Relaxed crystal structures

GaAsSe3 (Cmc21), relaxed in r2SCAN+rVV10:
{"group": "Cmc2_1", "cell": {"a": 3.842, "b": 20.298, "c": 6.296}, "sites": [["Ga", "4a", 0, 0.1224, 0], ["As", "4a", 0, 0.3382, 0.0649], ["Se", "4a", 0, 0.0946, 0.3656], ["Se", "4a", 0, 0.2239, 0.8052], ["Se", "4a", 0, 0.4341, 0.3351]]}

BiAlSe3 (Cmc21), relaxed in r2SCAN+rVV10:
{"group": "Cmc2_1", "cell": {"a": 4.015, "b": 21.601, "c": 6.536}, "sites": [["Al", "4a", 0, 0.1117, 0], ["Bi", "4a", 0, 0.3391, 0.061], ["Se", "4a", 0, 0.0893, 0.3523], ["Se", "4a", 0, 0.2122, 0.8478], ["Se", "4a", 0, 0.4372, 0.3494]]}

GaSbSe3 (Cmc21), relaxed in r2SCAN+rVV10:
{"group": "Cmc2_1", "cell": {"a": 3.97, "b": 22.042, "c": 6.281}, "sites": [["Ga", "4a", 0, 0.1102, 0], ["Sb", "4a", 0, 0.3429, 0.0564], ["Se", "4a", 0, 0.083, 0.3624], ["Se", "4a", 0, 0.2083, 0.8398], ["Se", "4a", 0, 0.4372, 0.3266]]}

InSbSe3 (Cmc21), relaxed in r2SCAN+rVV10:
{"group": "Cmc2_1", "cell": {"a": 4.116, "b": 21.005, "c": 6.708}, "sites": [["In", "4a", 0, 0.116, 0], ["Sb", "4a", 0, 0.3396, 0.0568], ["Se", "4a", 0, 0.0882, 0.37], ["Se", "4a", 0, 0.222, 0.7994], ["Se", "4a", 0, 0.4395, 0.3234]]}

AlAsSe3 (P21), relaxed in r2SCAN+rVV10:
{"group": "P2_1", "cell": {"a": 7.726, "b": 6.33, "c": 10.662, "beta": 101.97}, "sites": [["Al", "2a", 0.0629, 0, 0.2411], ["Al", "2a", 0.4311, 0.4946, 0.7647], ["As", "2a", 0.1691, 0.9659, 0.7107], ["As", "2a", 0.3488, 0.375, 0.349], ["Se", "2a", 0.054, 0.6378, 0.1896], ["Se", "2a", 0.1291, 0.1786, 0.442], ["Se", "2a", 0.2135, 0.6679, 0.8708], ["Se", "2a", 0.2858, 0.1511, 0.1371], ["Se", "2a", 0.3776, 0.6587, 0.5594], ["Se", "2a", 0.4462, 0.1355, 0.8202]]}
